Relaxed structures from a DFT study of these cases:
- an In vacancy near the interface of amorphous HfO2 on amorphous In3GaZn2O8
- an In vacancy with added H near the interface of amorphous HfO2 on amorphous In3GaZn2O8

They can include metastable forms and reference structures, such as a clean host or a free molecule. Learned potentials proposed many of the starting structures, and made any amorphous part.

A periodic cell (Ga10HHf40In29O160Zn20, charge +2, net moment 2 μB), relaxed in HSE06:
260
Lattice="11 0 0 0 11 0 0 0 26.6804" pbc="T T T"
In 1.709 9.23 0.242
O 4.338 5.775 0.333
O 5.035 0.036 0.524
Ga 0.821 4.073 0.746
O 3.465 8.282 0.729
O 10.507 5.398 0.934
In 9.639 1.813 0.952
Zn 5.049 1.899 1.072
O 0.403 7.79 1.129
O 7.011 5.308 1.433
Zn 6.891 7.388 1.406
O 7.41 9.655 1.461
O 8.845 7.355 1.568
In 9.577 9.412 1.785
In 1.909 0.945 1.851
O 0.587 2.582 1.915
In 4.85 9.517 1.94
O 0.665 10.236 1.867
O 1.934 5.069 1.958
In 3.649 6.534 2.106
Zn 7.178 0.431 2.191
In 8.881 5.278 2.339
O 3.544 2.161 2.393
Zn 5.912 4.136 2.442
Ga 0.715 6.451 2.4
O 9.191 0.427 2.513
O 6.403 2.283 2.517
O 9.14 3.216 2.787
O 5.378 7.631 2.779
O 3.098 10.425 2.882
Zn 2.993 3.815 3.219
O 2.096 7.351 3.293
O 4.583 5.036 3.47
O 5.763 10.709 3.541
In 1.491 9.266 3.609
O 10.481 5.963 3.67
Zn 4.199 0.858 3.795
Zn 7.742 2.356 3.946
O 10.215 9.101 3.876
In 10.957 3.349 3.979
O 7.884 5.659 4.233
O 0.576 1.3 4.35
In 9.906 0.092 4.556
O 1.815 3.958 4.717
In 5.763 6.582 4.657
In 9.24 7.395 4.691
O 7.985 0.645 5.027
O 7.273 8.079 5.011
In 6.595 9.939 5.314
O 3.461 1.404 5.457
O 1.815 9.445 5.647
O 7.025 3.061 5.655
O 9.762 3.661 5.653
O 3.794 6.929 5.671
Ga 8.086 4.612 5.773
In 2.538 5.274 6.106
In 1.499 1.139 6.217
O 6.284 5.421 6.32
O 4.677 9.756 6.311
Ga 3.269 8.533 6.374
O 10.624 0.003 6.599
O 10.037 7.907 6.556
Zn 5.364 3.608 6.664
Ga 4.242 0.485 6.839
In 7.56 1.438 6.991
Zn 0.417 9.189 7.038
O 7.244 10.393 7.284
O 5.503 1.667 7.446
O 3.761 4.271 7.428
O 8.772 5.348 7.429
O 0.919 5.464 7.362
In 10.499 3.922 7.67
O 2.72 0.349 7.857
O 0.796 2.231 7.935
Ga 9.333 7.039 7.951
O 8.984 2.35 8.128
Zn 6.819 5.916 8.077
O 2.511 8.219 8.072
O 4.969 7.455 8.517
In 10.286 0.645 8.575
O 7.701 7.517 8.726
Zn 1.549 6.593 8.784
O 0.469 9.763 9.003
In 6.982 9.493 9.086
O 6.206 4.452 9.171
Zn 5.349 1.242 9.437
Zn 2.07 1.94 9.392
O 10.582 7.106 9.397
In 2.682 9.874 9.389
In 4.127 4.42 9.494
O 4.8 7.216 9.678
O 8.918 10.131 9.722
O 4.851 10.323 9.668
O 7.18 1.439 9.823
O 9.942 4.298 9.795
O 3.937 2.422 9.88
In 7.924 3.455 9.865
O 2.648 5.737 10.122
Ga 10.27 8.913 10.206
O 10.389 1.196 10.549
O 2.354 0.401 10.757
Ga 9.792 5.943 10.804
O 1.625 3.002 11.136
O 6.512 9.01 11.094
In 8.438 0.672 11.261
O 8.025 5.365 11.294
O 9.19 7.764 11.368
H 3.72 7.997 11.604
O 3.285 8.868 11.573
Ga 5.052 10.055 11.605
In 10.629 3.045 11.659
In 7.13 7.155 11.683
Zn 0.76 0.357 11.812
O 8.543 2.754 11.831
In 3.558 1.943 11.944
O 0.112 9.468 11.878
In 2.057 4.9 11.972
O 4.003 4.081 12.065
O 10.926 5.333 12.134
O 5.398 0.833 12.217
O 5.273 6.793 12.581
In 1.49 8.346 12.943
Zn 8.079 4.227 12.999
O 8.13 10.621 12.988
O 10.831 1.427 13.148
Ga 4.923 5.12 13.234
In 9.284 8.871 13.184
O 2.209 6.464 13.444
O 2.631 0.998 13.562
O 5.134 9.799 13.589
O 6.363 4.127 13.748
O 1.188 3.881 13.86
O 7.7 7.646 13.853
O 10.732 7.625 13.965
Zn 5.785 8.008 14.077
Hf 6.332 0.394 14.228
O 9.31 4.653 14.389
Hf 0.128 5.639 14.374
Zn 3.391 10.417 14.44
Hf 1.195 2.042 14.671
Zn 9.797 0.728 14.771
O 2.337 8.765 14.771
O 4.316 5.294 14.996
O 5.247 1.926 15.059
O 8.041 0.446 15.37
O 0.479 10.876 15.356
Zn 8.314 6.738 15.498
Hf 3.13 6.937 15.464
O 10.453 2.423 15.663
Hf 5.858 3.915 15.741
O 4.895 7.939 15.741
O 1.53 5.794 15.948
O 5.766 10.708 16.087
O 2.466 2.422 16.204
O 10.053 6.002 16.225
O 7.536 2.835 16.331
O 6.989 5.478 16.326
O 3.074 10.784 16.343
Hf 9.301 3.921 16.41
Hf 1.356 9.734 16.715
Hf 4.338 1.26 16.838
O 7.673 7.98 16.973
Hf 5.824 8.952 17.234
Hf 7.813 0.975 17.323
O 4.708 3.395 17.299
O 2.485 7.812 17.315
O 10.808 8.31 17.395
O 0.109 4.117 17.607
O 9.48 10.715 17.648
Hf 0.632 6.428 17.703
Hf 1.986 3.332 17.905
O 8.642 4.678 18.182
O 5.954 1.281 18.273
O 9.229 2.093 18.268
Hf 7.093 6.033 18.32
Hf 9.04 8.835 18.326
O 5.337 7.402 18.442
O 4.502 9.9 18.534
O 7.223 10.049 18.496
O 1.278 10.688 18.487
O 3.363 1.921 18.661
O 2.17 5.168 18.744
O 0.888 2.144 19.122
Hf 10.476 0.577 19.248
O 5.994 4.814 19.286
Hf 5.245 3.012 19.435
Hf 10.034 3.693 19.447
Hf 3.626 8.152 19.416
O 10.675 5.885 19.516
O 8.347 7.212 19.463
O 1.501 7.721 19.759
O 10.015 9.51 19.984
Hf 5.894 10.709 20.038
Hf 2.497 0.693 20.08
O 6.822 2.437 20.493
O 4.512 1.044 20.707
O 9.823 1.959 20.713
O 8.684 4.526 20.713
Hf 1.525 5.786 20.661
O 3.628 6.567 20.666
O 2.713 9.723 20.737
O 5.071 9.044 20.914
O 0.639 0.201 21.003
O 0.468 4.006 21.039
O 4.32 3.7 21.146
Hf 9.287 6.361 21.139
Hf 0.703 9.087 21.194
O 7.33 10.647 21.372
O 2.302 1.944 21.703
O 0.097 6.989 21.886
Hf 7.479 3.486 21.989
Hf 0.32 2.157 22.077
O 8.028 7.621 22.089
Hf 4.396 5.498 22.24
O 6.411 5.211 22.392
O 2.256 5.641 22.548
Hf 4.149 2.159 22.648
Hf 3.895 9.146 22.602
Hf 8.204 9.533 22.664
O 1.955 8.569 22.82
O 10.216 9.414 22.792
O 4.205 0.044 23.113
O 8.861 5.375 23.069
O 6.189 2.361 23.252
O 8.877 2.629 23.281
O 4.79 7.38 23.276
O 4.031 4.052 23.636
O 0.592 0.685 23.712
O 0.415 3.259 23.815
Hf 7.266 6.587 23.798
Hf 1.341 6.873 23.828
O 7.283 8.644 24.267
O 8.608 10.918 24.257
O 3.201 1.832 24.553
Hf 9.705 4.226 24.551
Hf 7.525 1.713 24.676
Hf 10.508 10.261 24.683
O 3.741 9.209 24.848
O 6.135 0.196 24.938
O 10.934 5.915 24.92
O 5.756 5.814 24.999
O 2.803 6.313 25.053
Hf 1.16 1.918 25.242
O 0.579 8.511 25.236
Hf 4.126 0.127 25.251
O 8.035 3.509 25.495
O 8.419 6.243 25.483
Hf 3.84 4.345 25.603
Hf 4.486 7.395 25.583
Hf 7.293 9.888 26.057
O 10.839 0.591 26.184
O 10.588 3.136 26.21
O 9.298 9.158 26.22
O 2.164 3.502 26.29
Zn 6.754 4.694 26.302
O 5.271 3.195 26.378
Hf 10.024 7.118 26.365
O 2.367 0.282 26.48
O 6.03 8.312 26.557
O 7.935 0.963 26.653

A periodic cell (Ga10HHf40In29O160Zn20, charge +2, net moment 2 μB), relaxed in HSE06:
260
Lattice="11 0 0 0 11 0 0 0 26.6804" pbc="T T T"
In 1.714 9.236 0.236
O 4.347 5.784 0.328
O 5.041 0.043 0.515
Ga 0.827 4.08 0.744
O 3.472 8.289 0.721
O 10.513 5.405 0.932
In 9.644 1.819 0.952
Zn 5.056 1.905 1.071
O 0.41 7.796 1.123
O 7.022 5.314 1.43
Zn 6.897 7.393 1.402
O 7.411 9.664 1.457
O 8.851 7.362 1.562
In 1.918 0.952 1.842
In 9.579 9.418 1.78
O 0.598 2.588 1.914
O 1.943 5.08 1.95
In 4.858 9.523 1.931
O 0.667 10.246 1.855
In 3.657 6.543 2.103
Zn 7.184 0.439 2.188
In 8.892 5.28 2.339
O 3.554 2.166 2.395
Zn 5.923 4.139 2.435
Ga 0.723 6.459 2.398
O 9.196 0.431 2.511
O 6.416 2.288 2.511
O 9.152 3.217 2.786
O 5.387 7.638 2.776
O 3.105 10.431 2.866
Zn 3.002 3.826 3.211
O 2.103 7.364 3.286
O 4.596 5.041 3.459
O 5.763 10.716 3.536
In 1.493 9.278 3.595
O 10.488 5.971 3.666
Zn 4.193 0.857 3.798
Zn 7.753 2.357 3.942
O 10.22 9.1 3.867
In 10.973 3.334 3.984
O 7.893 5.652 4.232
O 0.585 1.287 4.356
In 9.911 0.084 4.558
O 1.825 3.973 4.706
In 5.772 6.576 4.652
In 9.252 7.395 4.691
O 7.989 0.64 5.02
O 7.284 8.075 5.005
In 6.596 9.933 5.297
O 3.457 1.378 5.47
O 1.832 9.489 5.627
O 7.03 3.057 5.655
O 9.769 3.64 5.65
O 3.799 6.92 5.653
Ga 8.098 4.604 5.77
In 2.549 5.264 6.118
In 1.505 1.064 6.225
O 6.293 5.418 6.317
Ga 3.269 8.527 6.347
O 4.69 9.736 6.31
O 10.068 7.886 6.552
O 10.624 10.965 6.6
Zn 5.378 3.609 6.679
Ga 4.245 0.459 6.846
In 7.571 1.432 6.979
Zn 0.46 9.154 7.056
O 7.242 10.387 7.271
O 5.511 1.647 7.44
O 3.775 4.269 7.445
O 8.786 5.328 7.424
O 0.933 5.43 7.38
In 10.514 3.89 7.67
O 2.747 0.305 7.897
O 0.81 2.192 7.932
Ga 9.368 7.01 7.945
O 2.457 8.209 8.005
O 8.988 2.331 8.13
Zn 6.833 5.9 8.076
O 4.957 7.435 8.522
In 10.296 0.625 8.577
O 7.729 7.496 8.709
Zn 1.552 6.586 8.788
O 0.465 9.764 9.016
In 7.061 9.471 9.058
O 6.218 4.426 9.158
Zn 5.361 1.237 9.41
Zn 2.085 1.897 9.396
O 10.598 7.097 9.396
In 2.643 9.819 9.444
In 4.142 4.408 9.513
O 4.848 7.305 9.706
O 8.95 10.14 9.717
O 7.189 1.401 9.833
O 9.952 4.286 9.784
O 4.839 10.316 9.782
O 3.951 2.404 9.883
In 7.936 3.433 9.865
O 2.695 5.77 10.143
Ga 10.284 8.909 10.228
O 10.411 1.211 10.544
O 2.369 0.387 10.811
Ga 9.8 5.926 10.797
H 2.903 7.529 10.905
O 1.646 3.01 11.119
O 2.576 8.418 11.134
O 6.662 9.043 11.081
In 8.481 0.675 11.278
O 8.031 5.341 11.288
O 9.205 7.731 11.368
Ga 5.339 10.213 11.599
In 10.65 3.05 11.661
In 7.152 7.136 11.686
Zn 0.754 0.354 11.827
O 8.562 2.751 11.825
In 3.567 1.939 11.945
O 10.982 9.531 11.937
In 2.073 4.886 11.987
O 4.023 4.075 12.054
O 10.936 5.315 12.125
O 5.517 0.961 12.272
O 5.314 6.764 12.566
In 1.397 8.279 12.892
Zn 8.08 4.207 13.001
O 8.096 10.65 13.013
O 10.816 1.43 13.154
Ga 4.952 5.105 13.23
In 9.255 8.883 13.182
O 2.164 6.41 13.482
O 5.081 9.809 13.455
O 2.656 1.025 13.579
O 6.374 4.107 13.771
O 1.174 3.85 13.855
O 7.675 7.675 13.857
O 10.686 7.589 13.958
Zn 5.738 8.025 14.026
Hf 6.324 0.427 14.251
O 9.304 4.644 14.393
Hf 0.13 5.616 14.378
Zn 3.359 10.399 14.41
Hf 1.18 2.02 14.68
O 2.319 8.755 14.684
Zn 9.771 0.735 14.777
O 4.316 5.296 14.981
O 5.251 1.947 15.097
O 0.452 10.875 15.35
O 8.014 0.475 15.404
Hf 3.102 6.933 15.423
Zn 8.31 6.752 15.489
O 10.438 2.423 15.677
O 4.868 7.949 15.699
Hf 5.842 3.934 15.762
O 1.53 5.768 15.96
O 5.679 10.66 16.012
O 2.455 2.417 16.209
O 10.05 6.007 16.223
O 6.986 5.494 16.329
O 3.038 10.78 16.319
O 7.526 2.862 16.364
Hf 9.299 3.934 16.416
Hf 1.334 9.736 16.716
Hf 4.3 1.257 16.828
O 7.663 7.989 16.971
Hf 5.807 8.945 17.203
O 4.667 3.418 17.308
O 2.442 7.832 17.268
Hf 7.819 1.015 17.353
O 10.78 8.318 17.395
O 0.11 4.126 17.612
Hf 0.625 6.441 17.695
O 9.476 10.737 17.662
Hf 1.993 3.351 17.903
O 5.935 1.286 18.245
O 8.647 4.699 18.189
O 9.236 2.117 18.282
Hf 7.096 6.044 18.318
Hf 9.024 8.854 18.328
O 5.316 7.404 18.416
O 4.493 9.906 18.513
O 7.204 10.067 18.465
O 1.27 10.694 18.485
O 3.355 1.921 18.657
O 2.17 5.185 18.745
O 0.893 2.159 19.127
Hf 10.479 0.592 19.254
O 5.995 4.818 19.277
Hf 5.237 3.018 19.424
Hf 3.629 8.164 19.417
Hf 10.045 3.713 19.452
O 10.678 5.901 19.518
O 8.341 7.229 19.464
O 1.508 7.737 19.752
O 10.012 9.521 19.986
Hf 5.884 10.711 20.018
Hf 2.493 0.704 20.081
O 6.825 2.437 20.468
O 4.513 1.051 20.697
O 9.825 1.976 20.72
O 8.687 4.54 20.714
Hf 1.529 5.802 20.658
O 3.634 6.579 20.665
O 2.713 9.737 20.736
O 5.063 9.045 20.894
O 0.638 0.213 21.006
O 0.474 4.022 21.042
O 4.327 3.707 21.141
Hf 9.29 6.376 21.138
Hf 0.703 9.098 21.191
O 7.324 10.641 21.349
O 2.305 1.955 21.702
O 0.102 7.004 21.883
Hf 7.478 3.485 21.971
Hf 0.323 2.172 22.079
O 8.026 7.634 22.085
Hf 4.402 5.506 22.238
O 6.419 5.215 22.386
O 2.262 5.653 22.545
Hf 4.153 2.166 22.645
Hf 3.896 9.153 22.597
Hf 8.205 9.545 22.656
O 1.959 8.579 22.818
O 10.216 9.424 22.788
O 4.209 0.051 23.105
O 8.874 5.397 23.068
O 6.194 2.364 23.24
O 8.876 2.645 23.275
O 4.798 7.389 23.268
O 4.037 4.059 23.632
O 0.594 0.697 23.71
O 0.417 3.27 23.816
Hf 7.272 6.596 23.793
Hf 1.345 6.882 23.826
O 8.612 10.932 24.247
O 7.289 8.655 24.262
O 3.206 1.839 24.547
Hf 9.706 4.239 24.549
Hf 7.528 1.724 24.672
Hf 10.509 10.271 24.679
O 3.747 9.216 24.84
O 6.139 0.207 24.93
O 10.94 5.924 24.92
O 5.76 5.822 24.992
O 2.809 6.322 25.05
Hf 4.131 0.135 25.244
Hf 1.163 1.927 25.241
O 0.582 8.521 25.231
O 8.039 3.517 25.493
O 8.423 6.249 25.481
Hf 3.846 4.353 25.6
Hf 4.492 7.403 25.579
Hf 7.296 9.898 26.053
O 10.842 0.6 26.181
O 10.592 3.145 26.21
O 9.301 9.168 26.215
O 2.17 3.509 26.288
Zn 6.76 4.706 26.299
O 5.276 3.202 26.375
Hf 10.028 7.126 26.364
O 2.372 0.289 26.473
O 7.941 0.97 26.646
O 6.036 8.319 26.553

A periodic cell (Ga10HHf40In29O160Zn20, charge +1, net moment 1 μB), relaxed in HSE06:
260
Lattice="11 0 0 0 11 0 0 0 26.6804" pbc="T T T"
In 1.721 9.234 0.246
O 4.353 5.782 0.33
O 5.052 0.041 0.514
O 3.481 8.286 0.719
Ga 0.832 4.08 0.752
O 10.514 5.402 0.932
In 9.644 1.819 0.966
Zn 5.082 1.9 1.086
O 0.415 7.791 1.123
O 7.033 5.308 1.438
Zn 6.904 7.386 1.412
O 7.416 9.672 1.468
O 8.856 7.361 1.56
In 1.928 0.95 1.849
In 9.589 9.414 1.792
O 0.608 2.584 1.918
In 4.871 9.521 1.932
O 0.679 10.24 1.861
O 1.95 5.08 1.951
In 3.668 6.54 2.109
Zn 7.203 0.429 2.251
O 3.567 2.164 2.399
In 8.904 5.277 2.352
Ga 0.734 6.461 2.404
O 9.21 0.423 2.521
O 6.435 2.285 2.532
Zn 5.945 4.136 2.463
O 9.161 3.209 2.787
O 5.395 7.637 2.778
O 3.117 10.428 2.857
Zn 3.019 3.824 3.223
O 2.114 7.372 3.277
O 4.605 5.045 3.456
O 5.764 10.71 3.547
In 1.508 9.284 3.613
O 10.496 5.979 3.666
Zn 4.194 0.852 3.809
O 10.23 9.094 3.87
Zn 7.766 2.38 3.985
In 10.989 3.314 3.994
O 7.903 5.642 4.237
O 0.591 1.268 4.359
In 9.912 0.071 4.582
O 1.834 3.984 4.705
In 5.775 6.579 4.668
In 9.265 7.391 4.707
O 7.991 0.644 5.027
O 7.298 8.081 4.979
In 6.599 9.93 5.309
O 3.443 1.349 5.472
O 9.778 3.629 5.641
O 3.8 6.918 5.647
O 1.865 9.492 5.631
O 7.043 3.065 5.699
Ga 8.106 4.61 5.793
In 2.557 5.258 6.138
In 1.504 1.021 6.24
O 6.323 5.459 6.334
O 4.701 9.727 6.327
Ga 3.292 8.51 6.386
O 10.099 7.871 6.555
O 10.637 10.928 6.605
Ga 4.242 0.45 6.855
Zn 5.448 3.652 6.854
In 7.556 1.419 7.01
Zn 0.509 9.119 7.091
O 7.24 10.371 7.267
O 5.498 1.635 7.448
O 8.819 5.309 7.426
O 0.928 5.428 7.387
O 3.777 4.317 7.483
In 10.525 3.869 7.67
O 2.749 0.292 7.908
O 0.814 2.174 7.933
Ga 9.419 6.977 7.95
O 2.388 8.223 7.993
O 9.012 2.304 8.12
Zn 6.82 5.938 8.108
In 10.283 0.589 8.582
O 7.815 7.471 8.749
Zn 1.549 6.582 8.807
O 5.143 7.802 8.85
O 6.247 4.272 8.974
In 6.934 9.409 9.022
O 0.449 9.763 9.048
Zn 5.328 1.315 9.431
Zn 2.096 1.94 9.398
O 10.614 7.086 9.425
In 4.182 4.553 9.535
In 2.649 9.819 9.467
O 5.337 6.809 9.678
O 8.89 10.119 9.679
O 7.172 1.411 9.807
In 7.955 3.414 9.845
O 9.961 4.276 9.79
O 4.796 10.405 9.822
O 3.936 2.509 9.891
O 2.651 5.812 10.19
Ga 10.216 8.894 10.211
O 10.368 1.196 10.546
O 2.344 0.418 10.81
Ga 9.765 5.915 10.807
H 2.938 7.561 10.926
O 1.622 3.018 11.144
O 6.676 9.131 11.111
In 8.428 0.645 11.249
O 7.972 5.307 11.228
O 2.63 8.455 11.174
In 6.981 7.105 11.322
O 9.105 7.697 11.332
Ga 5.317 10.258 11.613
In 10.625 3.034 11.663
Zn 0.712 0.329 11.792
O 8.543 2.741 11.833
In 3.548 1.974 11.943
O 10.926 9.503 11.92
In 2.05 4.896 11.997
O 4.017 4.115 12.069
O 10.895 5.306 12.143
O 5.509 1.002 12.294
O 5.356 6.771 12.574
In 1.37 8.288 12.885
Zn 8.06 4.234 12.981
O 8.097 10.681 13.029
In 9.167 8.825 13.131
O 10.835 1.42 13.153
Ga 4.961 5.129 13.242
O 2.156 6.427 13.488
O 5.08 9.835 13.472
O 2.672 1.051 13.597
O 6.367 4.106 13.788
O 1.17 3.865 13.874
O 10.666 7.579 13.932
O 7.681 7.72 13.986
Zn 5.787 8.038 13.999
Hf 6.33 0.437 14.252
O 9.282 4.65 14.399
Hf 0.111 5.626 14.378
Zn 3.353 10.407 14.405
Zn 9.764 0.728 14.737
Hf 1.177 2.027 14.679
O 2.288 8.774 14.69
O 4.316 5.315 14.994
O 5.25 1.954 15.116
O 8.021 0.486 15.414
Hf 3.1 6.952 15.413
O 0.455 10.903 15.373
Zn 8.317 6.76 15.518
O 10.422 2.428 15.668
O 4.863 7.977 15.678
Hf 5.835 3.942 15.77
O 1.527 5.79 15.962
O 5.703 10.681 16.041
O 2.45 2.411 16.221
O 10.049 6.005 16.237
O 3.05 10.774 16.327
O 7.517 2.866 16.385
Hf 9.291 3.931 16.411
O 6.982 5.492 16.352
Hf 1.335 9.747 16.712
Hf 4.304 1.256 16.833
O 7.65 7.972 17.028
Hf 5.802 8.94 17.195
O 4.655 3.425 17.323
O 2.449 7.839 17.281
Hf 7.815 1.009 17.353
O 10.779 8.32 17.404
O 0.114 4.124 17.614
Hf 0.626 6.444 17.693
O 9.476 10.733 17.675
Hf 1.999 3.352 17.907
O 8.65 4.698 18.199
O 5.933 1.291 18.261
O 9.238 2.111 18.29
Hf 7.101 6.045 18.33
Hf 9.023 8.854 18.342
O 5.301 7.4 18.415
O 4.494 9.904 18.52
O 7.205 10.072 18.477
O 1.272 10.696 18.494
O 3.355 1.921 18.669
O 2.171 5.189 18.753
O 0.894 2.162 19.136
Hf 10.481 0.593 19.257
O 5.993 4.823 19.294
Hf 5.237 3.022 19.428
Hf 10.048 3.711 19.45
Hf 3.623 8.163 19.406
O 10.681 5.899 19.526
O 8.346 7.227 19.488
O 1.504 7.74 19.761
O 10.011 9.522 20.002
Hf 5.885 10.71 20.019
Hf 2.494 0.704 20.086
O 6.824 2.443 20.481
O 4.514 1.052 20.706
O 9.826 1.975 20.727
O 8.693 4.537 20.723
Hf 1.53 5.803 20.661
O 3.632 6.585 20.672
O 2.715 9.738 20.742
O 5.067 9.044 20.899
O 0.64 0.214 21.015
O 4.322 3.709 21.147
O 0.475 4.022 21.051
Hf 9.296 6.372 21.145
Hf 0.705 9.1 21.198
O 7.321 10.639 21.361
O 2.307 1.955 21.711
O 0.106 7.004 21.893
Hf 7.483 3.488 21.979
Hf 0.324 2.174 22.084
O 8.035 7.632 22.098
Hf 4.403 5.508 22.238
O 6.421 5.216 22.392
Hf 4.156 2.167 22.648
O 2.265 5.652 22.55
Hf 3.902 9.153 22.596
Hf 8.208 9.545 22.664
O 1.964 8.579 22.824
O 10.221 9.423 22.799
O 4.211 0.05 23.109
O 8.874 5.391 23.077
O 6.196 2.367 23.247
O 8.882 2.643 23.283
O 4.802 7.388 23.272
O 4.042 4.062 23.637
O 0.597 0.697 23.718
O 0.42 3.27 23.823
Hf 7.276 6.596 23.8
Hf 1.35 6.883 23.83
O 7.29 8.657 24.27
O 8.617 10.933 24.252
O 3.21 1.841 24.552
Hf 9.71 4.238 24.558
Hf 7.535 1.724 24.677
Hf 10.513 10.271 24.688
O 3.756 9.217 24.844
O 6.145 0.207 24.931
O 10.944 5.925 24.923
O 5.767 5.821 25
O 2.815 6.324 25.054
Hf 4.136 0.135 25.248
Hf 1.166 1.926 25.249
O 0.588 8.523 25.238
O 8.041 3.52 25.497
O 8.427 6.25 25.484
Hf 3.852 4.351 25.605
Hf 4.498 7.404 25.584
Hf 7.299 9.906 26.067
O 10.848 0.599 26.19
O 10.595 3.141 26.217
O 9.303 9.17 26.221
O 2.173 3.512 26.29
Zn 6.761 4.703 26.309
O 5.28 3.196 26.381
Hf 10.031 7.126 26.37
O 2.379 0.29 26.476
O 7.95 0.973 26.644
O 6.044 8.318 26.563
